Relaxed structures from a DFT study of Hf at the Σ5 (310)[001] symmetric tilt grain boundary in fcc Cu

They can include metastable forms and reference structures, such as a clean host or a free molecule. Learned potentials proposed many of the starting structures, and made any amorphous part.

A slab (Cu159Hf), relaxed in r2SCAN with the first 24 atoms held:
160
Lattice="7.1513 5.6536 0 -7.1513 5.6536 0 0 0 35.08" pbc="T T F"
Cu -0.896 1.426 16.55
Cu -4.472 7.081 16.55
Cu -0.896 7.08 16.55
Cu 2.679 7.08 16.55
Cu -2.684 3.153 16.962
Cu 0.891 3.153 16.962
Cu -2.684 8.807 16.962
Cu 0.891 8.807 16.962
Cu 0.891 0.918 18.105
Cu -4.472 4.739 18.09
Cu -0.896 4.739 18.09
Cu 2.679 4.74 18.09
Cu -2.684 6.572 18.105
Cu 0.891 6.572 18.105
Cu 4.467 6.572 18.105
Cu -0.896 10.393 18.09
Cu -2.684 3.146 19.253
Cu 0.891 3.147 19.253
Cu -2.684 8.8 19.253
Cu 0.891 8.8 19.253
Cu -0.896 1.416 19.671
Cu -4.472 7.071 19.671
Cu -0.896 7.07 19.671
Cu 2.679 7.07 19.671
Cu -4.465 4.875 6.497
Cu -0.891 4.875 6.497
Cu 2.686 4.874 6.498
Cu -0.89 10.528 6.498
Cu 0.898 0.874 7.001
Cu -2.678 6.528 7.001
Cu 0.898 6.527 7.001
Cu 4.474 6.527 7.001
Cu -0.89 2.561 7.477
Cu 2.686 2.561 7.478
Cu -0.89 8.214 7.478
Cu 2.686 8.214 7.477
Cu -2.678 4.227 8.012
Cu 0.898 4.227 8.013
Cu 4.474 4.227 8.013
Cu 0.898 9.881 8.013
Cu -4.466 5.982 8.636
Cu -0.891 5.982 8.636
Cu 2.685 5.982 8.636
Cu 6.261 5.982 8.636
Cu 0.897 2.028 9.193
Cu -2.679 7.682 9.194
Cu 0.897 7.682 9.193
Cu 4.473 7.682 9.193
Cu -4.467 3.71 9.75
Cu -0.892 3.71 9.75
Cu 2.684 3.71 9.751
Cu -0.892 9.364 9.751
Cu -6.256 5.393 10.312
Cu -2.68 5.393 10.312
Cu 0.896 5.393 10.312
Cu 4.471 5.393 10.313
Cu -0.892 1.437 10.884
Cu -4.468 7.09 10.885
Cu -0.892 7.09 10.884
Cu 2.684 7.09 10.884
Cu -2.681 3.133 11.454
Cu 0.895 3.132 11.454
Cu -2.68 8.787 11.454
Cu 0.895 8.786 11.453
Cu -4.468 4.827 12.016
Cu -0.893 4.827 12.016
Cu 2.683 4.828 12.018
Cu -0.892 10.481 12.018
Cu 0.895 0.863 12.579
Cu -2.681 6.517 12.578
Cu 0.894 6.516 12.579
Cu 4.47 6.517 12.579
Cu -0.894 2.563 13.146
Cu 2.682 2.564 13.145
Cu -0.894 8.217 13.145
Cu 2.682 8.217 13.146
Cu -2.683 4.262 13.718
Cu 0.892 4.262 13.718
Cu 4.468 4.262 13.719
Cu 0.894 9.915 13.718
Cu -4.471 5.955 14.284
Cu -0.897 5.954 14.284
Cu 2.679 5.955 14.285
Cu 6.256 5.955 14.286
Cu 0.892 1.978 14.824
Cu -2.684 7.631 14.825
Cu 0.891 7.631 14.824
Cu 4.468 7.631 14.825
Cu -4.472 3.718 15.404
Cu -0.897 3.718 15.404
Cu 2.678 3.719 15.404
Cu -0.896 9.372 15.404
Cu -6.259 5.379 16.005
Cu -2.684 5.379 16.006
Cu 0.891 5.379 16.005
Cu 4.467 5.379 16.006
Cu -6.262 5.372 20.202
Cu -2.684 5.375 20.207
Cu 0.893 5.371 20.202
Cu 4.468 5.368 20.205
Cu -4.466 3.714 20.795
Cu -0.902 3.713 20.794
Cu 2.684 3.709 20.812
Cu -0.901 9.361 20.814
Cu 0.896 1.967 21.392
Cu -2.683 7.618 21.402
Cu 0.888 7.621 21.392
Cu 4.467 7.632 21.371
Cu -4.471 5.94 21.941
Cu -0.892 5.939 21.94
Cu 2.677 5.949 21.925
Cu 6.26 5.95 21.925
Cu -2.682 4.245 22.499
Cu 0.881 4.246 22.475
Cu 4.469 4.25 22.518
Cu 0.908 9.901 22.475
Cu 2.681 2.542 23.079
Cu -0.885 2.578 23.065
Cu -0.892 8.196 23.08
Cu 2.672 8.232 23.064
Cu 0.894 0.862 23.645
Cu -2.68 6.476 23.645
Cu 0.893 6.515 23.645
Cu 4.469 6.552 23.591
Cu -4.483 4.824 24.225
Cu -0.88 4.823 24.224
Cu 2.652 4.818 24.169
Cu -0.865 10.471 24.168
Cu -2.682 3.128 24.801
Cu 0.919 3.152 24.779
Cu -2.682 8.703 24.784
Cu 0.87 8.806 24.779
Cu -0.847 1.519 25.336
Cu 2.635 7.171 25.335
Cu -4.497 7.076 25.368
Cu -0.867 7.075 25.368
Cu -6.322 5.419 25.942
Cu -2.682 5.428 25.919
Cu 0.956 5.417 25.942
Hf 4.472 5.42 25.993
Cu 2.637 3.644 26.529
Cu -4.479 3.754 26.484
Cu -0.883 3.753 26.486
Cu -0.844 9.297 26.53
Cu 0.837 1.955 27.123
Cu -2.679 7.607 27.137
Cu 0.954 7.606 27.124
Cu 4.47 7.73 27.177
Cu -4.512 5.958 27.638
Cu -0.85 5.956 27.64
Cu 2.678 5.973 27.819
Cu 6.265 5.975 27.819
Cu 0.902 4.259 28.15
Cu -2.683 4.379 28.152
Cu 0.89 9.913 28.15
Cu 4.471 4.185 28.295
Cu 2.628 2.542 28.655
Cu -0.9 2.696 28.663
Cu -0.836 8.195 28.656
Cu 2.689 8.348 28.662

A slab (Cu159Hf), relaxed in r2SCAN with the first 24 atoms held:
160
Lattice="7.1513 5.6536 0 -7.1513 5.6536 0 0 0 35.08" pbc="T T F"
Cu -0.896 1.426 16.55
Cu -4.472 7.081 16.55
Cu -0.896 7.08 16.55
Cu 2.679 7.08 16.55
Cu -2.684 3.153 16.962
Cu 0.891 3.153 16.962
Cu -2.684 8.807 16.962
Cu 0.891 8.807 16.962
Cu 0.891 0.918 18.105
Cu -4.472 4.739 18.09
Cu -0.896 4.739 18.09
Cu 2.679 4.74 18.09
Cu -2.684 6.572 18.105
Cu 0.891 6.572 18.105
Cu 4.467 6.572 18.105
Cu -0.896 10.393 18.09
Cu -2.684 3.146 19.253
Cu 0.891 3.147 19.253
Cu -2.684 8.8 19.253
Cu 0.891 8.8 19.253
Cu -0.896 1.416 19.671
Cu -4.472 7.071 19.671
Cu -0.896 7.07 19.671
Cu 2.679 7.07 19.671
Cu -4.531 4.783 6.434
Cu -0.826 4.781 6.439
Cu 2.626 4.87 6.481
Cu -0.831 10.524 6.479
Hf -2.68 6.691 6.696
Cu 0.955 0.884 6.953
Cu 0.841 6.537 6.958
Cu 4.473 6.497 6.985
Cu -0.883 2.526 7.468
Cu 2.579 2.638 7.522
Cu 2.678 8.18 7.468
Cu -0.784 8.291 7.521
Cu -2.68 4.225 7.932
Cu 4.473 4.194 7.943
Cu 0.859 4.266 8.068
Cu 0.936 9.92 8.066
Cu -4.438 5.995 8.616
Cu -0.919 5.997 8.617
Cu 2.677 5.97 8.624
Cu 6.269 5.969 8.622
Cu 0.875 2.015 9.206
Cu -2.68 7.693 9.182
Cu 0.917 7.672 9.207
Cu 4.474 7.662 9.18
Cu -4.449 3.702 9.741
Cu -0.909 3.704 9.742
Cu 2.684 3.722 9.777
Cu -0.89 9.374 9.775
Cu -6.249 5.392 10.322
Cu -2.68 5.389 10.282
Cu 0.892 5.394 10.322
Cu 4.473 5.381 10.298
Cu -0.899 1.428 10.884
Cu -4.466 7.096 10.882
Cu -0.892 7.095 10.882
Cu 2.695 7.082 10.883
Cu -2.679 3.13 11.449
Cu 0.887 3.135 11.457
Cu -2.679 8.787 11.47
Cu 0.905 8.786 11.456
Cu -4.46 4.828 12.013
Cu -0.901 4.829 12.013
Cu 2.688 4.828 12.028
Cu -0.895 10.481 12.028
Cu 0.898 0.864 12.574
Cu -2.681 6.516 12.568
Cu 0.893 6.518 12.575
Cu 4.471 6.513 12.581
Cu -0.897 2.564 13.146
Cu 2.679 2.564 13.145
Cu -0.891 8.219 13.146
Cu 2.686 8.216 13.146
Cu -2.682 4.262 13.721
Cu 0.889 4.263 13.72
Cu 4.469 4.262 13.732
Cu 0.899 9.916 13.719
Cu -4.468 5.955 14.283
Cu -0.897 5.956 14.283
Cu 2.677 5.955 14.285
Cu 6.26 5.954 14.285
Cu 0.892 1.977 14.823
Cu -2.683 7.629 14.822
Cu 0.893 7.631 14.822
Cu 4.468 7.63 14.824
Cu -4.471 3.719 15.404
Cu -0.897 3.719 15.404
Cu 2.679 3.718 15.405
Cu -0.894 9.371 15.405
Cu -6.257 5.379 16.008
Cu -2.684 5.38 16.008
Cu 0.89 5.379 16.007
Cu 4.469 5.38 16.008
Cu -6.26 5.372 20.199
Cu -2.685 5.372 20.199
Cu 0.892 5.372 20.199
Cu 4.467 5.372 20.2
Cu -4.472 3.711 20.802
Cu -0.896 3.712 20.802
Cu 2.68 3.713 20.801
Cu -0.897 9.366 20.802
Cu 0.893 1.968 21.393
Cu -2.683 7.622 21.393
Cu 0.893 7.622 21.393
Cu 4.468 7.622 21.393
Cu -4.47 5.943 21.932
Cu -0.894 5.943 21.932
Cu 2.682 5.943 21.933
Cu 6.257 5.943 21.932
Cu -2.682 4.254 22.488
Cu 0.895 4.254 22.488
Cu 4.47 4.254 22.489
Cu 0.894 9.907 22.488
Cu -0.893 2.558 23.068
Cu 2.683 2.558 23.067
Cu -0.893 8.211 23.067
Cu 2.683 8.211 23.068
Cu 0.894 0.857 23.638
Cu -2.682 6.511 23.638
Cu 0.894 6.511 23.638
Cu 4.47 6.511 23.638
Cu -4.47 4.82 24.196
Cu -0.894 4.819 24.196
Cu 2.682 4.819 24.197
Cu -0.894 10.473 24.197
Cu -2.682 3.124 24.764
Cu 0.894 3.125 24.763
Cu -2.682 8.778 24.764
Cu 0.893 8.778 24.764
Cu -0.893 1.438 25.335
Cu -4.469 7.092 25.334
Cu -0.893 7.092 25.334
Cu 2.683 7.091 25.335
Cu -6.257 5.409 25.894
Cu -2.682 5.409 25.894
Cu 0.895 5.41 25.894
Cu 4.47 5.409 25.894
Cu -4.468 3.709 26.444
Cu -0.891 3.71 26.444
Cu 2.683 3.71 26.444
Cu -0.892 9.363 26.445
Cu 0.897 1.955 27.069
Cu -2.679 7.608 27.07
Cu 0.897 7.608 27.07
Cu 4.473 7.608 27.07
Cu -4.468 5.941 27.61
Cu -0.892 5.942 27.61
Cu 2.684 5.941 27.61
Cu 6.26 5.941 27.61
Cu -2.679 4.254 28.083
Cu 0.897 4.254 28.083
Cu 4.473 4.254 28.083
Cu 0.897 9.907 28.083
Cu -0.891 2.601 28.584
Cu 2.685 2.601 28.585
Cu -0.892 8.255 28.585
Cu 2.685 8.255 28.585
